Relaxed crystal structures

Si (Pmmn), relaxed in r2SCAN:
{"group": "Pmmn", "origin": 2, "cell": {"a": 3.836, "b": 12.817, "c": 8.59}, "sites": [["Si", "4e", 0.25, 0.5531, 0.4827], ["Si", "4e", 0.25, 0.5827, 0.2124], ["Si", "4e", 0.25, 0.6588, 0.7068], ["Si", "4e", 0.25, 0.4006, 0.1597], ["Si", "4e", 0.25, 0.3431, 0.8991]]}

Si (Cmmm), no spin, relaxed in r2SCAN:
{"group": "Cmmm", "cell": {"a": 13.342, "b": 6.451, "c": 3.842}, "sites": [["Si", "8p", 0.0889, 0.3155, 0], ["Si", "8q", 0.1676, 0.1837, 0.5]]}

Si (P41212), no spin, relaxed in r2SCAN:
{"group": "P4_12_12", "cell": {"a": 8.871, "c": 5.237}, "sites": [["Si", "4a", 0.2989, 0.2989, 0], ["Si", "8b", 0.0689, 0.3611, 0.2001], ["Si", "8b", 0.3494, 0.4755, 0.6705]]}

Si (P21/m), relaxed in r2SCAN:
{"group": "P2_1/m", "cell": {"a": 6.619, "b": 3.839, "c": 8.613, "beta": 105.54}, "sites": [["Si", "2e", 0.8931, 0.25, -0.0052], ["Si", "2e", 0.842, 0.25, 0.2542], ["Si", "2e", 0.6717, 0.25, 0.7287], ["Si", "2e", 0.208, 0.25, 0.3803], ["Si", "2e", 0.3043, 0.25, 0.6642]]}
